Relaxed structures from a DFT study of SiHOH adsorbed on W(110)

They can include metastable forms and reference structures, such as a clean host or a free molecule. Learned potentials proposed many of the starting structures, and made any amorphous part.

A slab (H2OSiW64), relaxed in rev-vdW-DF2 with the first 32 atoms held:
68
Lattice="10.9878 0 0 -3.6626 10.3594 0 0 0 25" pbc="T T F"
W 0 0 6
W 2.747 0 6
W 5.494 0 6
W 8.241 0 6
W -0.916 2.59 6
W 1.831 2.59 6
W 4.578 2.59 6
W 7.325 2.59 6
W -1.831 5.18 6
W 0.916 5.18 6
W 3.663 5.18 6
W 6.41 5.18 6
W -2.747 7.769 6
W 0 7.769 6
W 2.747 7.769 6
W 5.494 7.769 6
W 0.916 1.295 8.243
W 3.663 1.295 8.243
W 6.41 1.295 8.243
W 9.156 1.295 8.243
W 0 3.885 8.243
W 2.747 3.885 8.243
W 5.494 3.885 8.243
W 8.241 3.885 8.243
W -0.916 6.475 8.243
W 1.831 6.475 8.243
W 4.578 6.475 8.243
W 7.325 6.475 8.243
W -1.831 9.064 8.243
W 0.916 9.064 8.243
W 3.663 9.064 8.243
W 6.41 9.064 8.243
W 0.013 0.018 10.462
W 8.244 0.002 10.497
W 1.834 2.594 10.494
W 4.583 2.581 10.49
W 7.325 2.592 10.486
W 10.067 2.596 10.491
W 0.906 5.181 10.49
W 3.65 5.161 10.466
W 6.401 5.186 10.496
W 9.145 5.188 10.494
W -2.746 7.774 10.497
W 0.003 7.77 10.486
W 2.756 7.763 10.496
W 5.497 7.774 10.473
W -0.909 10.357 10.491
W 1.843 10.351 10.494
W 0.908 1.285 12.646
W 2.736 3.869 12.639
W 5.502 3.858 12.65
W 1.804 6.474 12.65
W 3.664 1.284 12.657
W 6.417 1.287 12.662
W 9.144 1.308 12.661
W -0.01 3.883 12.657
W 8.229 3.904 12.662
W 4.547 6.43 12.699
W -0.925 6.479 12.662
W 7.333 6.492 12.706
W -1.814 9.057 12.661
W 0.938 9.06 12.663
W 3.677 9.077 12.707
W 6.444 9.112 12.677
H 4.515 6.375 14.527
Si 5.506 7.789 14.524
O 5.503 7.781 16.177
H 6.016 8.494 16.591

A slab (H2OSiW64), relaxed in rev-vdW-DF2 with the first 32 atoms held:
68
Lattice="10.9878 0 0 -3.6626 10.3594 0 0 0 25" pbc="T T F"
W 0 0 6
W 2.747 0 6
W 5.494 0 6
W 8.241 0 6
W -0.916 2.59 6
W 1.831 2.59 6
W 4.578 2.59 6
W 7.325 2.59 6
W -1.831 5.18 6
W 0.916 5.18 6
W 3.663 5.18 6
W 6.41 5.18 6
W -2.747 7.769 6
W 0 7.769 6
W 2.747 7.769 6
W 5.494 7.769 6
W 0.916 1.295 8.243
W 3.663 1.295 8.243
W 6.41 1.295 8.243
W 9.156 1.295 8.243
W 0 3.885 8.243
W 2.747 3.885 8.243
W 5.494 3.885 8.243
W 8.241 3.885 8.243
W -0.916 6.475 8.243
W 1.831 6.475 8.243
W 4.578 6.475 8.243
W 7.325 6.475 8.243
W -1.831 9.064 8.243
W 0.916 9.064 8.243
W 3.663 9.064 8.243
W 6.41 9.064 8.243
W 5.483 0.008 10.49
W 8.237 0.003 10.495
W 10.984 0.003 10.491
W -0.905 2.588 10.485
W 1.85 2.577 10.505
W 4.589 2.597 10.487
W 7.347 2.608 10.455
W -1.831 5.18 10.49
W 0.921 5.171 10.485
W 3.658 5.182 10.491
W 6.405 5.188 10.493
W -0.01 7.743 10.454
W 2.743 7.772 10.495
W 5.48 7.779 10.499
W 8.232 7.771 10.493
W -0.919 10.346 10.487
W 6.467 1.357 12.637
W 8.237 3.881 12.637
W -0.913 6.48 12.636
W 0.876 8.99 12.638
W 0.912 1.294 12.671
W 9.178 1.291 12.664
W 0.002 3.884 12.653
W 2.747 3.889 12.671
W 5.485 3.907 12.652
W 1.842 6.456 12.664
W 4.567 6.498 12.663
W 7.325 6.475 12.664
W -1.855 9.066 12.652
W 3.635 9.084 12.723
W 6.383 9.067 12.663
W 3.643 1.309 12.789
Si 5.207 0.202 14.472
H 3.696 1.27 14.598
O 5.284 0.148 16.122
H 2.36 9.999 16.495
